Relaxed point defects in Y2HfO5 (Cmcm)

Each is one defect in a periodic cell, named by the atoms that it adds and removes. Nearby atoms may have rearranged, and its site needn't be the most stable one. Unless it was free, the lattice is the bulk crystal's, which may come from another functional.

One interstitial Br atom (BrHf10O50Y20, charge -1), loosely relaxed in r2SCAN:
81
Lattice="0 0 -10.8348 0 11.1871 0 10.2271 5.5936 0" pbc="T T T"
Y 0.036 1.525 -10.098
Y 6.158 7.126 -10.119
Y 2.038 7.193 -10.094
Y 4.039 12.713 -10.096
Y 8.152 12.721 -10.12
O 2.038 2.51 -9.997
O 4.113 7.922 -9.88
O 8.213 7.915 -9.884
O 6.092 13.504 -9.885
O 10.194 13.522 -9.877
O 4.458 10.583 -9.592
O 9.824 16.177 -9.599
O 6.099 5.021 -9.543
O 2.039 5.104 -9.528
O 8.197 10.617 -9.542
O 0.009 3.005 -8.128
O 4.065 2.996 -8.129
Hf 6.097 3.59 -8.129
Hf 2.034 3.662 -8.129
O 2.046 8.522 -8.13
O 6.172 8.486 -8.129
Hf 4.177 9.216 -8.13
Hf 8.205 9.186 -8.128
Br 2.027 11.483 -8.137
O 8.13 14.085 -8.13
Hf 10.123 14.82 -8.13
O 6.102 5.021 -6.716
O 2.039 5.102 -6.728
O 4.451 10.584 -6.667
O 8.196 10.618 -6.715
O 9.832 16.178 -6.661
O 4.114 7.921 -6.379
O 8.214 7.915 -6.374
O 6.092 13.503 -6.375
O 10.194 13.52 -6.383
O 2.038 2.505 -6.261
Y 0.036 1.524 -6.159
Y 2.038 7.194 -6.165
Y 4.039 12.712 -6.161
Y 6.159 7.125 -6.139
Y 8.151 12.723 -6.139
Y 6.115 3.995 -4.71
Y 2.039 4.066 -4.686
Y 4.128 9.608 -4.7
Y 8.191 9.588 -4.709
Y 10.175 15.201 -4.7
O 2.039 8.89 -4.478
O 4.082 3.251 -4.439
O 6.157 8.8 -4.446
O 10.224 8.843 -4.439
O 8.147 14.391 -4.446
O 0.069 0.533 -4.134
O 6.142 6.1 -4.126
O 2.04 6.189 -4.127
O 4.014 11.721 -4.134
O 8.167 11.693 -4.127
Hf 0.022 1.964 -2.712
O 2.039 2.634 -2.712
Hf 6.154 7.533 -2.712
Hf 2.039 7.601 -2.712
O 8.19 8.149 -2.711
O 4.098 8.198 -2.712
Hf 8.156 13.125 -2.712
Hf 4.058 13.152 -2.712
O 6.116 13.741 -2.712
O 10.205 13.794 -2.713
O 0.071 0.533 -1.288
O 6.144 6.101 -1.297
O 2.039 6.19 -1.296
O 4.012 11.722 -1.288
O 8.165 11.693 -1.297
O 4.081 3.251 -0.986
O 6.158 8.8 -0.978
O 10.224 8.843 -0.985
O 8.146 14.391 -0.978
O 2.039 8.89 -0.946
Y 6.113 3.996 -0.714
Y 2.038 4.067 -0.738
Y 4.129 9.608 -0.723
Y 8.192 9.589 -0.714
Y 10.174 15.2 -0.726

One interstitial Br atom (BrHf10O50Y20, charge +3), loosely relaxed in r2SCAN:
81
Lattice="0 0 -10.8348 0 11.1871 0 10.2271 5.5936 0" pbc="T T T"
Y 10.211 7.307 -10.15
Y 4.081 12.898 -10.15
Y 2.03 7.161 -10.132
Y 6.142 7.188 -10.131
Y 8.152 12.782 -10.13
O 2.033 2.422 -9.902
O 8.16 7.98 -9.851
O 4.087 8.065 -9.884
O 6.131 13.572 -9.853
O 10.202 13.661 -9.883
O 2.026 5.081 -9.535
O 6.151 5.087 -9.529
O 8.152 10.681 -9.528
O 0.603 10.731 -9.435
O 3.441 10.727 -9.432
Br 2.024 11.007 -8.22
O 4.076 3.021 -8.117
Hf 2.034 3.669 -8.111
Hf 6.104 3.665 -8.109
O 2.031 8.237 -8.085
O 6.089 8.62 -8.101
O 10.222 8.611 -8.114
Hf 8.192 9.258 -8.108
O 8.203 14.211 -8.1
Hf 4.091 8.995 -8.05
Hf 10.201 14.59 -8.046
O 0.202 10.678 -6.826
O 3.846 10.681 -6.833
O 2.037 5.03 -6.661
O 6.144 5.068 -6.686
O 8.151 10.662 -6.684
O 8.178 7.969 -6.376
O 6.115 13.562 -6.375
O 2.036 2.363 -6.34
O 4.099 7.942 -6.344
O 10.194 13.533 -6.342
Y 2.034 7.094 -6.078
Y 6.177 7.154 -6.088
Y 10.208 7.23 -6.083
Y 8.117 12.75 -6.086
Y 4.085 12.823 -6.085
Y 6.13 4.065 -4.667
Y 4.066 9.635 -4.657
Y 8.163 9.658 -4.666
Y 10.224 15.231 -4.657
Y 2.035 4.018 -4.646
O 2.031 8.835 -4.473
O 6.115 8.868 -4.458
O 8.177 14.463 -4.456
O 4.089 3.241 -4.424
O 10.206 8.835 -4.423
O 2.028 6.123 -4.079
O 10.183 6.138 -4.114
O 6.137 6.166 -4.099
O 4.114 11.729 -4.116
O 8.149 11.76 -4.096
O 2.033 2.574 -2.676
Hf 2.031 7.578 -2.711
Hf 6.147 7.601 -2.7
Hf 10.196 7.569 -2.689
O 8.162 8.227 -2.69
O 4.068 8.274 -2.71
Hf 4.097 13.16 -2.689
Hf 8.145 13.198 -2.698
O 6.129 13.821 -2.69
O 10.223 13.871 -2.707
O 2.028 6.169 -1.292
O 6.103 6.187 -1.28
O 8.187 11.783 -1.278
O 10.128 6.158 -1.222
O 4.162 11.748 -1.223
O 4.089 3.272 -0.952
O 2.031 8.851 -0.973
O 10.204 8.869 -0.953
O 6.109 8.889 -0.948
O 8.182 14.483 -0.947
Y 0.01 9.63 -0.81
Y 4.052 9.626 -0.814
Y 2.033 4.074 -0.74
Y 6.141 4.088 -0.723
Y 8.151 9.683 -0.723

One interstitial Br atom (BrHf10O50Y20, atomic moments summing to 0.8 μB), loosely relaxed in r2SCAN:
81
Lattice="0 0 -10.8348 0 11.1871 0 10.2271 5.5936 0" pbc="T T T"
Y 2.045 7.17 -10.117
Y 6.135 7.156 -10.13
Y 10.21 7.196 -10.146
Y 8.181 12.75 -10.131
Y 4.106 12.788 -10.146
O 2.044 2.49 -9.946
O 0.003 7.986 -9.896
O 4.087 7.986 -9.894
O 8.169 7.959 -9.901
O 6.146 13.552 -9.901
O 2.045 5.095 -9.535
O 6.091 5.051 -9.542
O 4.627 10.645 -9.525
O 8.225 10.645 -9.542
O 9.69 16.239 -9.525
Br 2.046 10.836 -9.378
Hf 2.044 3.634 -8.158
O 4.091 2.974 -8.147
Hf 6.124 3.61 -8.136
O 2.045 8.342 -8.057
O 6.147 8.515 -8.111
O 10.225 8.568 -8.146
Hf 4.134 9.151 -8.096
Hf 8.19 9.204 -8.136
O 8.17 14.106 -8.113
Hf 10.18 14.745 -8.099
O 2.044 5.028 -6.707
O 6.155 5.026 -6.713
O 0.028 10.605 -6.722
O 4.061 10.605 -6.721
O 8.162 10.621 -6.713
O 2.045 2.327 -6.41
O 4.124 7.913 -6.375
O 8.202 7.919 -6.388
O 6.115 13.512 -6.388
O 10.192 13.507 -6.375
Y 0.013 1.536 -6.152
Y 4.077 12.724 -6.152
Y 2.045 7.127 -6.138
Y 6.168 7.128 -6.131
Y 8.15 12.722 -6.13
Y 2.045 4.011 -4.713
Y 6.127 4.006 -4.706
Y 4.093 9.602 -4.7
Y 8.19 9.6 -4.706
Y 10.224 15.196 -4.701
O 0.006 3.225 -4.475
O 4.085 3.226 -4.475
O 2.045 8.823 -4.476
O 6.146 8.825 -4.47
O 8.172 14.42 -4.47
O 2.046 6.104 -4.109
O 6.142 6.114 -4.121
O 10.221 6.12 -4.133
O 4.096 11.714 -4.133
O 8.176 11.708 -4.121
Hf 0.005 1.967 -2.722
O 2.045 2.605 -2.717
Hf 2.046 7.565 -2.717
Hf 6.144 7.562 -2.72
O 4.101 8.203 -2.72
O 8.186 8.192 -2.722
Hf 4.086 13.154 -2.722
Hf 8.174 13.156 -2.72
O 6.131 13.784 -2.721
O 10.217 13.796 -2.72
O 0.024 0.549 -1.293
O 6.143 6.139 -1.297
O 2.046 6.153 -1.296
O 4.066 11.736 -1.293
O 8.173 11.733 -1.297
O 4.101 3.257 -0.983
O 2.045 8.838 -1.02
O 6.137 8.84 -0.987
O 10.216 8.851 -0.983
O 8.18 14.434 -0.987
Y 6.143 4.036 -0.73
Y 2.045 4.054 -0.739
Y 4.103 9.627 -0.739
Y 8.173 9.63 -0.731
Y 10.214 15.22 -0.739

One interstitial Br atom (BrHf10O50Y20, charge +2, atomic moments summing to 0.9 μB), loosely relaxed in r2SCAN:
81
Lattice="0 0 -10.8348 0 11.1871 0 10.2271 5.5936 0" pbc="T T T"
Y 10.154 7.291 -10.199
Y 4.161 12.884 -10.2
Y 2.046 7.148 -10.136
Y 6.117 7.161 -10.136
Y 8.2 12.756 -10.136
O 2.044 2.423 -9.943
O 0.014 8.014 -9.879
O 4.077 8.014 -9.879
O 8.142 7.968 -9.902
O 6.174 13.56 -9.902
O 2.045 5.006 -9.577
O 6.138 5.057 -9.547
O 0.017 10.71 -9.476
O 4.071 10.708 -9.475
O 8.18 10.653 -9.546
Br 2.044 10.85 -9.404
O 0.003 2.977 -8.163
O 4.086 2.976 -8.163
Hf 2.044 3.618 -8.101
Hf 6.121 3.625 -8.129
O 2.046 8.422 -8.069
O 6.14 8.549 -8.11
Hf 8.194 9.22 -8.13
O 8.177 14.141 -8.11
Hf 4.157 9.077 -8.019
Hf 10.159 14.671 -8.021
O 2.044 5.024 -6.712
O 6.15 5.026 -6.709
O 4.097 10.579 -6.718
O 8.167 10.621 -6.709
O 10.219 16.172 -6.719
O 2.045 2.31 -6.412
O 4.114 7.868 -6.366
O 8.205 7.918 -6.4
O 6.111 13.511 -6.4
O 10.202 13.462 -6.367
Y 0.002 1.523 -6.152
Y 4.088 12.71 -6.151
Y 2.045 7.101 -6.095
Y 6.19 7.113 -6.111
Y 8.127 12.706 -6.11
Y 2.045 3.984 -4.705
Y 6.127 4.005 -4.706
Y 4.098 9.6 -4.682
Y 8.189 9.6 -4.706
Y 10.218 15.194 -4.682
O 0.003 3.207 -4.48
O 4.087 3.207 -4.48
O 2.045 8.805 -4.479
O 6.144 8.817 -4.473
O 8.174 14.411 -4.473
O 2.044 6.088 -4.105
O 6.155 6.11 -4.113
O 10.224 6.109 -4.132
O 4.091 11.702 -4.131
O 8.163 11.703 -4.112
O 2.045 2.595 -2.716
Hf 2.045 7.561 -2.735
Hf 6.153 7.561 -2.724
Hf 10.215 7.552 -2.739
O 0.001 8.218 -2.717
O 4.089 8.217 -2.717
O 8.182 8.195 -2.719
Hf 4.102 13.146 -2.739
Hf 8.165 13.154 -2.724
O 6.135 13.786 -2.719
O 10.2 6.145 -1.281
O 2.045 6.153 -1.297
O 6.133 6.158 -1.291
O 4.116 11.738 -1.282
O 8.184 11.752 -1.29
O 4.104 3.275 -0.994
O 2.045 8.812 -0.992
O 6.124 8.859 -0.982
O 10.213 8.869 -0.994
O 8.194 14.454 -0.981
Y 2.045 4.069 -0.83
Y 4.092 9.611 -0.797
Y 10.225 15.205 -0.797
Y 6.162 4.063 -0.749
Y 8.154 9.658 -0.748

One interstitial Br atom (BrHf20O100Y40, charge +1), relaxed in r2SCAN:
161
Lattice="6.1363 -5.5936 10.8348 6.1363 -5.5936 -10.8348 14.3179 5.5936 0" pbc="T T T"
Y 10.232 -3.898 -10.163
O 12.282 -3.231 -9.895
O 20.428 -0.486 -9.468
O 10.224 -2.593 -8.15
O 14.321 -2.606 -8.131
O 18.428 -2.645 -8.098
Hf 12.277 -1.966 -8.131
Hf 16.353 -1.984 -8.122
O 10.185 -6.203 -6.704
O 16.379 -0.555 -6.716
O 20.501 -0.61 -6.705
O 12.28 -0.549 -6.714
O 4.104 -3.261 -6.397
O 8.18 -3.256 -6.412
O 12.256 -3.263 -6.396
O 16.347 -3.257 -6.375
O 20.43 -3.306 -6.326
Y 6.146 -4.055 -6.159
Y 10.215 -4.054 -6.155
Y 16.372 1.553 -6.152
Y 18.363 -4.061 -6.096
Y 14.3 -4.035 -6.136
Y 10.222 -7.164 -4.656
Y 8.178 -1.564 -4.712
Y 12.258 -1.565 -4.709
Y 16.357 -1.561 -4.699
Y 20.454 -1.574 -4.657
O 6.139 -2.364 -4.484
O 10.215 -2.36 -4.485
O 14.306 -2.336 -4.477
O 18.403 -2.348 -4.455
O 22.499 -2.371 -4.444
O 6.139 -5.054 -4.139
O 10.221 -5.052 -4.135
O 18.382 -5.06 -4.098
O 14.307 -5.039 -4.119
O 12.264 0.538 -4.124
O 16.364 0.539 -4.143
O 10.225 -8.585 -2.697
Hf 6.145 -3.622 -2.725
Hf 10.222 -3.609 -2.72
Hf 14.306 -3.586 -2.716
Hf 18.396 -3.609 -2.697
Hf 22.493 -3.629 -2.684
O 4.103 -2.971 -2.717
O 8.175 -2.979 -2.716
O 12.257 -2.963 -2.718
O 16.355 -2.968 -2.711
O 20.448 -2.986 -2.699
Hf 12.27 1.968 -2.716
Hf 16.371 1.964 -2.726
O 14.321 2.615 -2.711
O 6.13 -5.043 -1.298
O 10.208 -5.032 -1.302
O 14.303 -4.991 -1.292
O 18.41 -5.03 -1.282
O 22.491 -5.044 -1.261
O 8.18 0.546 -1.284
O 16.377 0.545 -1.298
O 4.088 0.565 -1.27
O 12.277 0.561 -1.283
O 12.264 -7.892 -0.978
O 16.378 -7.893 -0.981
O 6.127 -2.335 -0.968
O 10.215 -2.335 -0.966
O 14.307 -2.302 -0.972
O 18.405 -2.335 -0.956
O 22.489 -2.339 -0.954
O 16.369 3.233 -1.019
O 12.288 3.267 -0.963
Y 4.091 -1.562 -0.782
Y 14.325 4.031 -0.78
Y 10.2 -7.128 -0.73
Y 14.322 -7.083 -0.748
Y 18.441 -7.129 -0.737
Y 8.175 -1.556 -0.721
Y 16.361 -1.555 -0.718
Y 20.445 -1.557 -0.709
Y 12.259 -1.546 -0.72
Y 12.271 -9.491 0.679
Y 6.128 -4.028 0.706
Y 10.22 -4.02 0.714
Y 14.309 -3.984 0.719
Y 18.405 -4.023 0.728
Y 22.497 -4.033 0.734
Y 8.188 1.561 0.718
Y 12.284 1.571 0.713
Y 16.368 1.551 0.717
O 10.222 -8.821 0.943
O 14.319 -8.664 0.885
O 4.078 -3.175 0.954
O 8.164 -3.247 0.962
O 12.255 -3.223 0.956
O 16.363 -3.234 0.96
O 20.454 -3.244 0.964
O 10.242 2.339 0.962
O 14.338 2.419 0.954
O 10.22 -6.126 1.286
O 14.32 -6.063 1.302
O 18.424 -6.134 1.287
O 22.526 -6.147 1.301
O 8.161 -0.548 1.3
O 12.285 -0.525 1.302
O 16.366 -0.539 1.302
O 20.433 -0.533 1.299
O 4.141 -0.485 1.365
Br 2.057 -0.392 1.411
O 12.277 -8.186 2.687
Hf 10.221 -7.556 2.704
Hf 14.319 -7.518 2.689
O 6.12 -2.648 2.738
O 10.217 -2.598 2.709
O 14.314 -2.591 2.714
O 18.411 -2.608 2.715
O 22.502 -2.603 2.707
Hf 8.191 -1.978 2.714
Hf 12.271 -1.965 2.71
Hf 16.365 -1.978 2.715
Hf 20.452 -1.974 2.709
Hf 4.111 -2.116 2.82
O 16.366 2.716 2.814
Hf 14.303 3.477 2.821
O 10.226 -6.137 4.122
O 14.315 -6.13 4.133
O 8.168 -0.55 4.128
O 12.255 -0.552 4.141
O 20.475 -0.554 4.136
O 16.372 -0.577 4.155
O 4.119 -3.305 4.511
O 16.364 -3.269 4.456
O 20.46 -3.258 4.452
O 8.193 -3.247 4.468
O 12.269 -3.248 4.456
Y 6.182 -4.063 4.738
Y 10.234 -4.033 4.701
Y 14.314 -4.029 4.698
Y 18.412 -4.037 4.693
Y 16.365 1.498 4.758
Y 10.235 -7.162 6.119
Y 8.184 -1.551 6.143
Y 12.276 -1.572 6.146
Y 20.461 -1.58 6.132
Y 16.367 -1.593 6.154
O 14.318 -2.354 6.381
O 18.418 -2.356 6.373
O 22.51 -2.355 6.363
O 6.14 -2.349 6.388
O 10.226 -2.347 6.38
O 6.16 -5.067 6.742
O 10.228 -5.056 6.719
O 14.313 -5.056 6.714
O 16.361 0.502 6.769
Hf 6.142 -3.612 8.13
Hf 10.23 -3.614 8.117
Hf 14.319 -3.628 8.127
O 8.184 -2.973 8.134
O 12.276 -2.99 8.129
O 16.371 -2.997 8.131
O 6.138 -5.026 9.576
O 14.334 -2.343 9.875
Y 16.373 -1.558 10.117
